Relaxed point defects in ZnSnN2 (I-42d)

Each is one defect in a periodic cell, named by the atoms that it adds and removes. Nearby atoms may have rearranged, and its site needn't be the most stable one. Unless it was free, the lattice is the bulk crystal's, which may come from another functional.

One Zn vacancy (N32Sn16Zn15, charge -1, atomic moments summing to 0.8 μB), loosely relaxed in r2SCAN+rVV10:
63
Lattice="-9.461 0 0 0 -9.461 0 -4.7305 -4.7305 9.5555" pbc="T T T"
N -3.565 -8.273 1.189
N -5.885 -5.922 1.179
N -1.171 -5.905 1.191
N -8.29 -3.552 1.189
N -3.576 -3.54 1.177
N -5.899 -1.189 1.189
N -8.241 -8.161 1.305
N -1.228 -1.302 1.312
Sn -7.104 -9.469 2.377
Sn -2.362 -9.454 2.38
Zn -9.476 -7.079 2.396
Zn -4.731 -7.103 2.383
Sn -7.087 -4.734 2.373
Sn -2.375 -4.727 2.375
Zn -9.447 -2.382 2.395
Zn -4.728 -2.36 2.381
N -8.273 -10.67 3.587
N -3.553 -10.661 3.582
N -10.651 -8.252 3.587
N -5.913 -8.262 3.578
N -8.266 -5.92 3.586
N -3.55 -5.93 3.579
N -10.655 -3.539 3.584
N -5.911 -3.532 3.576
Zn -2.369 -11.822 4.772
Sn -9.461 -9.461 4.77
Sn -4.733 -9.462 4.78
Zn -7.091 -7.1 4.772
Zn -2.374 -7.099 4.785
Sn -9.462 -4.731 4.774
Sn -4.731 -4.731 4.783
Zn -7.088 -2.367 4.782
N -10.661 -10.641 5.966
N -5.929 -10.644 5.963
N -8.261 -8.28 5.968
N -3.539 -8.283 5.965
N -10.653 -5.915 5.955
N -5.936 -5.92 5.961
N -8.27 -3.545 5.957
N -3.524 -3.542 5.961
Sn -4.754 -11.862 7.183
Sn -9.447 -11.816 7.165
Zn -11.831 -9.454 7.163
Zn -7.089 -9.467 7.162
Sn -9.479 -7.107 7.166
Sn -4.704 -7.059 7.186
Zn -11.831 -4.733 7.165
Zn -7.09 -4.728 7.166
N -5.982 -13.007 8.294
N -13.016 -10.626 8.344
N -5.907 -8.294 8.347
N -12.944 -5.908 8.295
N -8.293 -5.897 8.347
N -10.632 -13.025 8.351
N -8.283 -10.61 8.369
N -10.638 -8.313 8.373
Sn -7.067 -11.851 9.531
Sn -11.845 -11.844 9.526
Zn -9.458 -9.462 9.545
Zn -4.729 -9.46 9.546
Sn -11.857 -7.069 9.526
Sn -7.079 -7.077 9.526
Zn -9.461 -4.732 9.554

One Sn vacancy (N32Sn15Zn16, charge -2, atomic moments summing to 1.5 μB), loosely relaxed in r2SCAN+rVV10:
63
Lattice="-9.461 0 0 0 -9.461 0 -4.7305 -4.7305 9.5555" pbc="T T T"
Zn -0.009 -9.464 0.017
Sn -2.377 -7.12 0.016
Sn -2.389 -2.349 0.005
N -8.302 -8.263 1.186
N -3.565 -8.321 1.187
N -5.887 -5.915 1.196
N -1.165 -5.894 1.159
N -8.292 -3.546 1.174
N -3.579 -3.546 1.197
N -5.922 -1.153 1.2
N -1.177 -1.188 1.198
Sn -7.171 -9.455 2.441
Zn -9.479 -7.118 2.425
Zn -4.717 -7.132 2.375
Sn -2.381 -4.763 2.38
Sn -7.085 -4.715 2.382
Zn -9.483 -2.355 2.405
Zn -4.736 -2.332 2.378
Sn -2.27 -9.409 2.478
N -8.214 -10.825 3.515
N -3.548 -10.657 3.568
N -5.918 -8.262 3.575
N -10.648 -8.155 3.562
N -8.262 -5.908 3.572
N -3.574 -5.938 3.584
N -10.665 -3.558 3.568
N -5.906 -3.514 3.578
Zn -11.8 -11.799 4.749
Zn -7.113 -11.805 4.794
Sn -4.725 -9.461 4.768
Zn -11.787 -7.152 4.756
Zn -7.134 -7.124 4.759
Sn -9.469 -4.739 4.773
Sn -4.735 -4.727 4.767
N -10.811 -10.707 6.042
N -5.908 -10.655 5.981
N -3.559 -8.262 5.982
N -10.671 -5.912 5.974
N -5.952 -5.894 5.965
N -8.267 -3.556 5.977
N -3.524 -3.557 5.965
N -8.098 -8.233 6.053
Sn -9.462 -11.773 7.117
Zn -11.823 -9.445 7.142
Sn -9.47 -7.164 7.098
Sn -4.718 -11.84 7.172
Zn -7.09 -9.481 7.167
Sn -4.754 -7.08 7.163
Zn -11.806 -4.724 7.167
Zn -7.13 -4.74 7.178
N -8.324 -5.92 8.346
N -10.624 -13.016 8.35
N -5.918 -13.038 8.358
N -13.011 -10.624 8.371
N -8.271 -10.633 8.366
N -10.653 -8.299 8.362
N -5.909 -8.281 8.382
N -13.017 -5.88 8.352
Zn -9.458 -9.463 9.546
Sn -11.822 -7.074 9.546
Sn -11.811 -11.835 9.554
Zn -4.73 -9.454 9.551
Zn -9.468 -4.733 9.554

One Sn vacancy (N32Sn15Zn16, charge -3, atomic moments summing to 0.7 μB), loosely relaxed in r2SCAN+rVV10:
63
Lattice="-9.461 0 0 0 -9.461 0 -4.7305 -4.7305 9.5555" pbc="T T T"
Zn -9.462 -9.466 0.022
Sn -7.08 -7.114 0.005
Sn -2.376 -7.124 0.009
Sn -7.086 -2.34 0.013
Sn -2.388 -2.347 0.003
N -8.289 -8.274 1.192
N -3.554 -8.322 1.19
N -5.884 -5.917 1.198
N -1.171 -5.9 1.158
N -8.293 -3.57 1.15
N -3.578 -3.546 1.197
N -1.173 -1.194 1.194
N -5.903 -1.14 1.186
Zn -9.469 -7.121 2.42
Zn -4.72 -7.143 2.375
Sn -2.382 -4.765 2.379
Sn -7.083 -4.696 2.379
Zn -9.454 -2.348 2.414
Zn -4.744 -2.323 2.377
Sn -7.214 -9.521 2.48
Sn -2.254 -9.416 2.479
N -8.284 -10.784 3.555
N -3.542 -10.655 3.568
N -5.925 -8.271 3.562
N -10.656 -8.137 3.552
N -8.257 -5.903 3.568
N -3.569 -5.947 3.583
N -10.669 -3.561 3.565
N -5.896 -3.518 3.583
Zn -11.78 -11.783 4.758
Zn -7.151 -11.772 4.764
Sn -4.737 -9.463 4.76
Zn -11.783 -7.153 4.766
Zn -7.145 -7.144 4.758
Sn -9.463 -4.731 4.769
Sn -4.732 -4.73 4.759
N -5.909 -10.66 5.978
N -3.566 -8.267 5.983
N -10.663 -5.909 5.976
N -5.947 -5.898 5.96
N -8.266 -3.553 5.977
N -3.516 -3.562 5.963
N -10.82 -10.687 6.052
N -8.108 -8.228 6.058
Sn -9.469 -11.755 7.1
Sn -9.456 -7.164 7.102
Sn -4.716 -11.842 7.164
Zn -7.097 -9.473 7.154
Zn -11.83 -9.448 7.155
Sn -4.755 -7.081 7.167
Zn -11.796 -4.723 7.171
Zn -7.127 -4.738 7.168
N -10.614 -13.011 8.349
N -8.311 -5.906 8.347
N -5.913 -13.042 8.356
N -13.023 -10.644 8.38
N -8.269 -10.632 8.364
N -10.654 -8.29 8.365
N -5.905 -8.283 8.386
N -13.011 -5.885 8.353
Zn -9.461 -9.461 9.544
Zn -4.733 -9.465 9.546
Zn -9.46 -4.73 9.551

One Sn vacancy (N32Sn15Zn16, charge -1, atomic moments summing to 2.1 μB), loosely relaxed in r2SCAN+rVV10:
63
Lattice="-9.461 0 0 0 -9.461 0 -4.7305 -4.7305 9.5555" pbc="T T T"
Zn -9.46 -4.731 0.004
Zn -9.463 -0.003 0.005
N -8.296 -8.269 1.184
N -3.553 -8.304 1.202
N -5.886 -5.916 1.197
N -1.172 -5.915 1.184
N -8.292 -3.549 1.185
N -3.577 -3.546 1.196
N -5.909 -1.158 1.205
N -1.167 -1.197 1.188
Sn -7.144 -9.45 2.429
Sn -2.332 -9.484 2.418
Zn -9.431 -7.088 2.387
Zn -4.726 -7.12 2.381
Sn -7.081 -4.719 2.386
Sn -2.383 -4.748 2.383
Zn -9.481 -2.37 2.401
Zn -4.738 -2.35 2.383
N -8.213 -10.817 3.501
N -10.738 -8.08 3.474
N -3.553 -10.665 3.585
N -5.912 -8.259 3.58
N -8.264 -5.912 3.578
N -3.563 -5.942 3.586
N -10.661 -3.554 3.572
N -5.902 -3.524 3.587
Zn -11.794 -11.808 4.763
Zn -7.11 -11.809 4.796
Sn -4.734 -9.461 4.782
Zn -11.824 -7.112 4.805
Zn -7.131 -7.126 4.765
Sn -9.463 -4.732 4.779
Sn -4.733 -4.735 4.783
N -10.805 -10.686 6.029
N -5.912 -10.658 5.983
N -3.555 -8.267 5.986
N -8.12 -8.236 6.041
N -10.664 -5.913 5.977
N -5.952 -5.906 5.97
N -8.265 -3.552 5.978
N -3.517 -3.56 5.97
Sn -9.466 -11.764 7.11
Sn -9.466 -7.16 7.115
Sn -4.714 -11.839 7.171
Zn -7.098 -9.478 7.158
Zn -11.821 -9.447 7.153
Sn -4.751 -7.085 7.173
Zn -11.802 -4.724 7.174
Zn -7.124 -4.739 7.174
N -10.614 -13.015 8.353
N -5.915 -13.039 8.358
N -13.015 -10.624 8.375
N -8.273 -10.628 8.364
N -10.653 -8.298 8.368
N -5.905 -8.296 8.382
N -13.011 -5.885 8.357
N -8.317 -5.911 8.352
Sn -11.807 -11.831 9.547
Zn -9.46 -9.463 9.547
Sn -7.118 -7.092 9.546
Sn -7.105 -11.844 9.553
Sn -11.821 -7.079 9.554
Zn -9.465 -4.731 9.553

One interstitial N atom (N33Sn16Zn16, charge +1, atomic moments summing to 1.5 μB), loosely relaxed in r2SCAN+rVV10:
65
Lattice="-9.461 0 0 0 -9.461 0 -4.7305 -4.7305 9.5555" pbc="T T T"
Zn -0.03 -9.46 0.015
Sn -2.407 -2.351 0.002
N -8.324 -8.278 1.194
N -3.63 -8.279 1.195
N -5.864 -5.959 1.176
N -1.252 -5.978 1.19
N -9.131 -3.562 1.197
N -7.841 -3.532 1.199
N -3.597 -3.546 1.193
N -5.861 -1.141 1.216
N -1.251 -1.123 1.197
Sn -7.129 -9.466 2.388
Sn -2.439 -9.422 2.409
Zn -9.496 -7.101 2.37
Zn -4.738 -7.131 2.411
Sn -2.406 -4.747 2.38
Zn -4.736 -2.368 2.402
Sn -6.924 -4.872 2.522
Zn -9.734 -2.197 2.573
N -8.316 -10.677 3.582
N -3.584 -10.656 3.602
N -5.952 -8.265 3.588
N -10.676 -8.246 3.581
N -8.314 -5.933 3.577
N -3.57 -5.948 3.594
N -10.752 -3.54 3.64
N -5.877 -3.53 3.638
Zn -2.431 -11.805 4.817
Sn -9.503 -9.453 4.771
Sn -4.769 -9.461 4.792
Zn -7.105 -7.105 4.787
Zn -2.383 -7.103 4.79
Sn -9.496 -4.719 4.771
Sn -4.698 -4.744 4.829
Zn -7.122 -2.378 4.78
N -8.268 -8.293 5.932
N -5.965 -10.657 5.972
N -10.699 -10.631 5.97
N -3.556 -8.282 5.982
N -10.683 -5.913 5.968
N -5.952 -5.912 5.976
N -8.289 -3.552 5.967
N -3.537 -3.545 6.017
Sn -9.503 -11.829 7.148
Zn -7.158 -9.492 7.125
Sn -9.429 -7.089 7.11
Sn -4.771 -11.84 7.171
Zn -11.851 -9.454 7.166
Sn -4.764 -7.11 7.17
Zn -11.83 -4.724 7.16
Zn -7.115 -4.73 7.154
N -8.318 -10.636 8.343
N -10.603 -8.3 8.31
N -6.018 -8.285 8.301
N -8.308 -5.88 8.35
N -10.676 -13.023 8.361
N -5.942 -13.045 8.365
N -13.051 -10.613 8.363
N -13.047 -5.894 8.366
Zn -5.01 -9.634 9.363
Sn -11.652 -6.951 9.417
Zn -9.465 -14.16 9.535
Sn -7.17 -11.87 9.533
Zn -9.462 -9.463 9.54
Sn -11.861 -11.824 9.553

One interstitial N atom (N33Sn16Zn16, charge +3), loosely relaxed in r2SCAN+rVV10:
65
Lattice="-9.461 0 0 0 -9.461 0 -4.7305 -4.7305 9.5555" pbc="T T T"
Zn -0.037 -9.447 0.02
Sn -2.421 -2.343 0.01
N -5.883 -5.944 1.142
N -8.324 -8.28 1.194
N -3.621 -8.283 1.19
N -1.23 -5.961 1.181
N -9.199 -3.555 1.208
N -8.043 -3.541 1.191
N -3.595 -3.549 1.196
N -5.884 -1.166 1.247
N -1.228 -1.142 1.206
Sn -7.141 -9.448 2.407
Sn -2.437 -9.415 2.417
Zn -9.505 -7.119 2.36
Zn -4.722 -7.146 2.405
Sn -2.416 -4.756 2.378
Zn -4.726 -2.379 2.408
Sn -6.852 -5.001 2.627
Zn -9.799 -2.099 2.693
N -8.315 -10.662 3.603
N -3.58 -10.659 3.594
N -5.942 -8.258 3.583
N -10.672 -8.242 3.585
N -8.332 -5.968 3.592
N -3.575 -5.952 3.583
N -10.717 -3.559 3.611
N -5.894 -3.534 3.629
Zn -2.416 -11.788 4.811
Sn -4.765 -9.464 4.788
Sn -9.498 -9.43 4.799
Zn -7.089 -7.126 4.812
Zn -2.382 -7.103 4.788
Sn -9.483 -4.722 4.786
Sn -4.677 -4.746 4.833
Zn -7.129 -2.375 4.791
N -5.961 -10.657 5.969
N -10.693 -10.629 5.973
N -8.245 -8.294 5.959
N -3.555 -8.279 5.974
N -10.679 -5.919 5.968
N -5.946 -5.907 5.974
N -8.284 -3.552 5.973
N -3.514 -3.535 5.99
Sn -4.768 -11.858 7.147
Zn -11.86 -9.456 7.149
Zn -7.145 -9.505 7.131
Sn -9.413 -7.083 7.109
Zn -11.811 -4.698 7.125
Sn -9.494 -11.825 7.151
Sn -4.753 -7.106 7.157
Zn -7.111 -4.728 7.156
N -13.048 -10.623 8.343
N -10.618 -8.3 8.32
N -5.985 -8.265 8.338
N -10.67 -13.029 8.362
N -5.935 -13.049 8.359
N -8.311 -10.63 8.35
N -13.057 -5.859 8.35
N -8.311 -5.877 8.359
Zn -5.068 -9.728 9.257
Sn -11.583 -6.835 9.316
Zn -9.457 -14.152 9.534
Sn -7.164 -11.877 9.524
Sn -11.878 -11.844 9.532
Zn -9.452 -9.452 9.535

One interstitial N atom (N33Sn16Zn16, charge -3), loosely relaxed in r2SCAN+rVV10:
65
Lattice="-9.461 0 0 0 -9.461 0 -4.7305 -4.7305 9.5555" pbc="T T T"
Sn -7.106 -7.086 0
Zn -0.071 -4.713 0.032
Sn -2.295 -2.447 0.094
N -1.227 -0.907 1.138
N -8.269 -8.28 1.195
N -3.687 -8.281 1.195
N -1.224 -6.198 1.25
N -5.878 -5.974 1.197
N -1.05 -3.555 1.189
N -8.018 -3.544 1.199
N -3.803 -3.549 1.186
N -5.873 -1.126 1.195
Sn -2.294 -4.652 2.288
Zn -9.521 -2.397 2.344
Sn -7.104 -9.475 2.389
Sn -2.409 -9.378 2.391
Zn -9.445 -7.142 2.418
Zn -4.717 -7.072 2.42
Sn -6.997 -4.736 2.411
Zn -4.75 -2.341 2.402
N -8.308 -10.693 3.564
N -3.55 -10.634 3.603
N -5.929 -8.262 3.589
N -10.664 -8.249 3.637
N -8.257 -5.918 3.584
N -3.508 -5.896 3.562
N -5.887 -3.509 3.647
N -10.719 -3.541 3.834
Zn -2.399 -11.797 4.847
Sn -9.497 -9.49 4.76
Sn -4.739 -9.444 4.786
Zn -7.086 -7.088 4.777
Zn -11.811 -7.044 4.78
Sn -9.462 -4.744 4.806
Sn -4.661 -4.701 4.773
Zn -7.122 -2.391 4.774
N -5.942 -10.664 5.927
N -8.272 -8.301 5.904
N -3.509 -8.261 5.942
N -5.901 -5.883 5.918
N -10.67 -10.62 6.019
N -10.632 -5.941 6.023
N -8.238 -3.572 6.004
N -3.54 -3.529 6.045
Zn -7.135 -9.496 7.1
Sn -4.73 -7.082 7.136
Sn -9.47 -11.849 7.156
Sn -4.766 -11.799 7.182
Zn -11.853 -9.437 7.172
Sn -9.395 -7.125 7.168
Zn -7.079 -4.787 7.164
Zn -11.817 -4.743 7.17
N -6.002 -8.273 8.103
N -5.927 -13.043 8.307
N -8.283 -10.662 8.343
N -10.618 -8.317 8.297
N -10.657 -13.028 8.359
N -13.045 -10.596 8.385
N -12.989 -5.911 8.363
N -8.241 -5.933 8.381
Zn -14.176 -14.151 9.527
Zn -9.489 -9.493 9.537
Sn -11.726 -7.093 9.535
Zn -9.447 -4.757 9.526
Sn -7.139 -11.918 9.552

One interstitial N atom (N33Sn16Zn16, charge +2, atomic moments summing to 0.8 μB), loosely relaxed in r2SCAN+rVV10:
65
Lattice="-9.461 0 0 0 -9.461 0 -4.7305 -4.7305 9.5555" pbc="T T T"
Zn -0.031 -9.456 0.02
Sn -2.408 -2.359 0.009
N -8.329 -8.276 1.195
N -3.617 -8.278 1.195
N -1.228 -5.957 1.177
N -5.884 -5.947 1.164
N -9.132 -3.561 1.195
N -7.937 -3.545 1.201
N -3.6 -3.546 1.194
N -5.883 -1.153 1.229
N -1.229 -1.146 1.208
Sn -7.134 -9.451 2.397
Sn -2.433 -9.425 2.416
Zn -9.499 -7.106 2.365
Zn -4.729 -7.129 2.403
Sn -2.406 -4.742 2.371
Zn -4.737 -2.368 2.398
Sn -6.903 -4.927 2.579
Zn -9.767 -2.151 2.642
N -8.315 -10.67 3.591
N -3.584 -10.661 3.597
N -5.945 -8.256 3.584
N -10.673 -8.242 3.578
N -8.332 -5.949 3.59
N -3.564 -5.944 3.585
N -10.727 -3.544 3.627
N -5.889 -3.523 3.63
Zn -2.424 -11.799 4.814
Sn -4.766 -9.46 4.788
Sn -9.504 -9.44 4.784
Zn -7.104 -7.114 4.795
Zn -2.379 -7.101 4.786
Sn -9.49 -4.721 4.791
Sn -4.695 -4.743 4.821
Zn -7.124 -2.372 4.788
N -8.261 -8.292 5.948
N -5.963 -10.654 5.971
N -10.697 -10.632 5.971
N -3.55 -8.281 5.975
N -10.684 -5.917 5.974
N -5.955 -5.907 5.968
N -8.282 -3.55 5.975
N -3.526 -3.544 6
Zn -7.154 -9.496 7.124
Sn -9.426 -7.087 7.121
Sn -4.761 -7.107 7.149
Zn -11.827 -4.717 7.15
Sn -4.771 -11.851 7.155
Sn -9.498 -11.829 7.154
Zn -11.856 -9.457 7.155
Zn -7.11 -4.73 7.159
N -8.318 -10.628 8.347
N -10.615 -8.305 8.319
N -5.994 -8.283 8.314
N -10.67 -13.032 8.365
N -5.935 -13.047 8.368
N -13.048 -10.621 8.353
N -13.063 -5.881 8.355
N -8.302 -5.881 8.361
Zn -5.04 -9.684 9.29
Sn -11.634 -6.904 9.37
Zn -9.459 -14.164 9.542
Sn -7.165 -11.867 9.525
Sn -11.865 -11.84 9.545
Zn -9.463 -9.46 9.543

One interstitial Sn atom (N32Sn17Zn16, charge +4), loosely relaxed in r2SCAN+rVV10:
65
Lattice="-9.461 0 0 0 -9.461 0 -4.7305 -4.7305 9.5555" pbc="T T T"
N -8.214 -3.608 1.043
N -8.339 -8.323 1.124
N -3.583 -8.275 1.127
N -5.885 -5.951 1.111
N -1.155 -5.895 1.136
N -1.245 -1.157 1.067
N -3.586 -3.533 1.151
N -5.899 -1.212 1.155
Sn -9.45 -2.387 2.073
Sn -7.068 -9.434 2.293
Sn -2.428 -9.427 2.346
Zn -9.467 -7.106 2.262
Zn -4.738 -7.11 2.322
Sn -7.03 -4.792 2.329
Sn -2.425 -4.775 2.3
Zn -4.741 -2.375 2.339
N -10.498 -3.633 3.432
N -8.381 -10.652 3.497
N -3.575 -10.652 3.524
N -5.919 -8.28 3.515
N -10.702 -8.188 3.481
N -8.207 -6.044 3.466
N -3.572 -5.932 3.529
N -5.919 -3.545 3.519
Sn -4.767 -9.452 4.738
Sn -9.492 -9.214 4.732
Zn -7.014 -7.111 4.727
Zn -2.453 -7.107 4.727
Sn -9.411 -5.021 4.715
Sn -4.735 -4.741 4.733
Zn -9.599 -2.403 4.715
Zn -6.968 -2.424 4.764
Zn -2.631 -11.692 4.871
N -5.953 -10.653 5.919
N -10.591 -10.632 5.912
N -3.55 -8.3 5.926
N -8.209 -8.235 5.938
N -10.712 -5.979 5.926
N -5.941 -5.902 5.924
N -3.546 -3.565 5.943
N -8.376 -3.547 5.87
Sn -4.766 -11.839 7.129
Zn -7.09 -9.476 7.117
Zn -11.87 -9.448 7.133
Sn -9.466 -7.109 7.136
Sn -4.743 -7.099 7.112
Zn -11.83 -4.737 7.106
Zn -7.1 -4.748 7.111
Sn -9.46 -11.839 7.32
N -10.693 -13.069 8.35
N -5.949 -13.045 8.291
N -13.016 -10.642 8.285
N -10.616 -8.355 8.288
N -5.924 -8.294 8.309
N -13.007 -5.911 8.298
N -8.324 -5.856 8.291
N -8.236 -10.604 8.351
Zn -4.766 -9.514 9.42
Sn -11.744 -7.079 9.416
Sn -7.188 -7.126 9.424
Zn -4.719 -4.709 9.412
Sn -11.875 -11.839 9.51
Sn -7.07 -11.841 9.524
Zn -9.458 -9.477 9.522
Zn -9.477 -4.735 9.531

One interstitial Sn atom (N32Sn17Zn16, charge +2), loosely relaxed in r2SCAN+rVV10:
65
Lattice="-9.461 0 0 0 -9.461 0 -4.7305 -4.7305 9.5555" pbc="T T T"
Zn -9.355 -9.448 0.024
Sn -7.068 -7.12 0.02
Sn -7.12 -2.342 0.015
Zn -4.828 -0.015 0.012
Sn -2.432 -7.461 0.076
Zn -5.006 -4.77 0.074
Zn -9.187 -4.709 0.098
Sn -2.283 -1.976 0.087
N -1.358 -5.829 0.933
N -3.411 -3.576 0.982
N -8.276 -8.261 1.229
N -5.904 -1.202 1.222
N -3.666 -8.429 1.334
N -5.944 -5.956 1.297
N -8.229 -3.505 1.302
N -1.061 -1.018 1.359
Sn -7.088 -9.468 2.424
Zn -9.418 -7.123 2.404
Zn -4.745 -7.106 2.446
Sn -2.37 -4.728 2.422
Zn -9.437 -2.361 2.447
Zn -4.733 -2.368 2.358
Sn -2.379 -9.455 2.533
Sn -7.083 -4.724 2.464
N -3.526 -10.765 3.595
N -8.279 -10.634 3.639
N -5.905 -8.292 3.633
N -10.689 -8.149 3.59
N -8.316 -5.923 3.567
N -3.549 -5.923 3.591
N -10.64 -3.542 3.588
N -5.856 -3.52 3.572
Sn -9.561 -9.439 4.727
Zn -7.075 -7.041 4.714
Zn -7.103 -2.42 4.722
Sn -4.651 -9.487 4.752
Zn -11.839 -7.047 4.831
Sn -9.478 -4.761 4.792
Sn -4.709 -4.704 4.794
Zn -11.824 -2.416 4.817
N -8.368 -8.174 5.828
N -5.836 -10.745 5.88
N -5.921 -5.921 5.949
N -8.263 -3.545 5.942
N -10.681 -10.637 5.975
N -3.52 -8.29 5.987
N -10.656 -5.915 6.016
N -3.526 -3.553 6.013
Zn -7.133 -9.481 6.367
Sn -9.525 -11.895 7.138
Zn -7.093 -4.73 7.08
Sn -4.716 -11.85 7.219
Zn -11.826 -9.463 7.173
Sn -9.456 -7.091 7.207
Sn -4.673 -7.037 7.157
Zn -11.823 -4.734 7.171
N -8.293 -5.802 8.343
N -10.687 -13.064 8.363
N -5.888 -13.127 8.352
N -12.984 -10.633 8.383
N -10.664 -8.292 8.378
N -12.963 -5.854 8.362
N -8.538 -10.978 8.667
N -5.611 -7.945 8.724
Sn -7.12 -9.421 8.827

One interstitial Sn atom (N32Sn17Zn16, charge +3, atomic moments summing to 0.8 μB), loosely relaxed in r2SCAN+rVV10:
65
Lattice="-9.461 0 0 0 -9.461 0 -4.7305 -4.7305 9.5555" pbc="T T T"
Zn -9.354 -9.453 0.021
Sn -7.07 -7.12 0.025
Sn -7.118 -2.343 0.02
Zn -4.829 -0.01 0.017
Sn -2.417 -7.475 0.079
Zn -5.021 -4.756 0.087
Zn -9.179 -4.717 0.099
Sn -2.303 -1.972 0.08
N -1.353 -5.835 0.935
N -3.4 -3.593 0.961
N -8.277 -8.267 1.227
N -5.904 -1.2 1.221
N -3.66 -8.424 1.337
N -5.944 -5.956 1.3
N -8.245 -3.503 1.296
N -1.064 -1.03 1.344
Sn -7.087 -9.468 2.426
Zn -9.407 -7.136 2.414
Sn -2.366 -4.728 2.428
Zn -4.746 -2.36 2.367
Sn -2.369 -9.462 2.536
Zn -4.748 -7.106 2.453
Sn -7.092 -4.724 2.462
Zn -9.438 -2.355 2.453
N -3.519 -10.772 3.592
N -8.278 -10.629 3.646
N -5.906 -8.296 3.642
N -10.68 -8.157 3.596
N -8.319 -5.926 3.573
N -3.548 -5.922 3.588
N -10.64 -3.537 3.586
N -5.862 -3.52 3.569
Sn -4.638 -9.491 4.747
Sn -9.556 -9.439 4.744
Zn -7.078 -7.038 4.719
Zn -7.099 -2.418 4.726
Zn -11.838 -7.046 4.824
Sn -9.481 -4.754 4.793
Sn -4.708 -4.701 4.791
Zn -11.82 -2.419 4.822
N -5.83 -10.737 5.898
N -8.367 -8.172 5.872
N -5.925 -5.916 5.941
N -8.261 -3.542 5.941
N -10.684 -10.634 5.978
N -3.511 -8.293 5.98
N -10.667 -5.906 6.01
N -3.525 -3.554 6.015
Zn -7.103 -9.454 6.328
Sn -9.522 -11.89 7.127
Sn -4.672 -7.038 7.129
Zn -7.093 -4.73 7.075
Sn -4.708 -11.855 7.224
Zn -11.826 -9.463 7.176
Sn -9.479 -7.068 7.216
Zn -11.826 -4.733 7.179
N -5.886 -13.132 8.348
N -8.301 -5.791 8.34
N -10.675 -13.05 8.364
N -12.982 -10.633 8.385
N -10.666 -8.289 8.379
N -12.979 -5.874 8.361
N -8.513 -10.953 8.652
N -5.67 -7.976 8.665
Sn -7.113 -9.449 8.857

N in place of one Zn atom (N33Sn16Zn15, charge +1), loosely relaxed in r2SCAN+rVV10:
64
Lattice="-9.461 0 0 0 -9.461 0 -4.7305 -4.7305 9.5555" pbc="T T T"
Sn -7.096 -7.127 0.047
Zn -4.762 -4.699 0.022
Zn -0.01 -4.7 0.012
Sn -2.368 -2.364 0.006
Sn -7.14 -2.326 0.01
Zn -4.76 -0.019 -0.001
Sn -2.517 -6.953 0.188
N -3.594 -8.31 1.222
N -5.869 -5.905 1.197
N -1.168 -5.873 1.238
N -8.305 -3.546 1.201
N -3.587 -3.548 1.19
N -5.911 -1.177 1.205
N -1.209 -1.236 1.24
N -8.295 -8.204 1.251
Sn -2.341 -9.482 2.403
Sn -7.15 -9.447 2.36
Zn -9.454 -7.104 2.403
Zn -4.767 -7.087 2.431
Sn -7.094 -4.727 2.38
Sn -2.384 -4.668 2.43
Zn -4.746 -2.354 2.38
Zn -9.442 -2.341 2.373
N -8.272 -10.667 3.603
N -3.562 -10.668 3.59
N -10.653 -8.255 3.599
N -5.937 -8.266 3.581
N -8.274 -5.91 3.594
N -3.543 -5.927 3.591
N -10.638 -3.494 3.597
N -5.917 -3.522 3.585
Sn -4.744 -9.443 4.743
Zn -7.123 -7.125 4.743
Zn -11.807 -11.795 4.751
Sn -9.461 -9.465 4.778
Zn -2.368 -7.1 4.78
Sn -9.475 -4.727 4.759
Sn -4.746 -4.733 4.764
Zn -7.094 -2.368 4.766
N -5.917 -5.945 5.946
N -5.937 -10.655 5.991
N -10.665 -10.642 5.987
N -8.27 -8.283 5.987
N -3.535 -8.309 5.961
N -10.659 -5.911 5.96
N -8.252 -3.55 5.988
N -3.503 -3.574 5.957
Zn -7.307 -4.996 6.933
Sn -4.531 -11.681 7.043
Sn -9.477 -11.838 7.173
Zn -11.808 -9.434 7.167
Zn -7.087 -9.439 7.164
Sn -9.513 -7.129 7.172
Sn -4.713 -7.114 7.166
Zn -11.803 -4.742 7.175
N -8.258 -10.631 8.34
N -12.955 -5.92 8.267
N -10.643 -13.023 8.37
N -12.986 -10.598 8.406
N -10.672 -8.302 8.391
N -5.919 -8.291 8.36
N -8.314 -5.915 8.358
N -5.59 -13.081 8.702
N -5.563 -4.782 8.74

N in place of one Zn atom (N33Sn16Zn15, charge +3), loosely relaxed in r2SCAN+rVV10:
64
Lattice="-9.461 0 0 0 -9.461 0 -4.7305 -4.7305 9.5555" pbc="T T T"
Zn -4.713 -9.445 0
Zn -4.721 -4.773 0.017
Sn -2.265 -7.176 0.088
Sn -7.098 -2.34 0.075
Sn -2.379 -2.336 0.068
N -8.476 -8.534 0.746
N -3.536 -8.312 1.203
N -5.943 -5.97 1.192
N -1.129 -5.897 1.198
N -3.62 -3.577 1.188
N -8.32 -3.533 1.193
N -5.869 -1.165 1.195
N -1.21 -1.253 1.294
Sn -7.154 -9.537 2.348
Sn -2.363 -9.518 2.426
Zn -4.731 -7.126 2.366
Sn -7.121 -4.737 2.379
Sn -2.387 -4.724 2.383
Zn -9.506 -2.382 2.406
Zn -4.72 -2.368 2.418
Zn -9.603 -7.041 2.485
N -6 -8.262 3.51
N -8.305 -10.677 3.59
N -10.657 -8.275 3.611
N -8.3 -5.966 3.558
N -3.558 -5.966 3.555
N -10.665 -3.558 3.612
N -5.937 -3.535 3.561
N -3.596 -10.642 3.655
Sn -4.736 -4.743 4.717
Zn -11.805 -11.8 4.759
Sn -9.456 -9.458 4.8
Sn -4.794 -9.413 4.785
Zn -7.134 -7.124 4.756
Zn -2.392 -7.096 4.784
Sn -9.469 -4.749 4.777
Zn -7.094 -2.378 4.759
N -5.96 -5.891 5.917
N -3.517 -3.586 5.933
N -5.967 -10.658 5.999
N -10.66 -10.636 6.006
N -8.251 -8.29 6.012
N -3.597 -8.196 6.022
N -10.677 -5.936 5.996
N -8.233 -3.567 5.978
Zn -11.71 -4.615 7.049
Sn -4.646 -11.796 7.071
Zn -11.843 -9.405 7.126
Zn -7.182 -4.864 7.079
Sn -9.407 -11.814 7.163
Zn -7.083 -9.458 7.213
Sn -9.46 -7.105 7.194
Sn -4.848 -7.022 7.19
N -10.625 -13.026 8.344
N -13.035 -10.586 8.322
N -8.172 -10.711 8.405
N -10.707 -8.267 8.378
N -5.922 -8.255 8.399
N -8.277 -5.884 8.376
N -5.416 -13.267 8.584
N -13.242 -5.535 8.603
N -13.81 -13.896 9.212
Sn -11.809 -11.77 9.443
Zn -4.738 -9.432 9.548
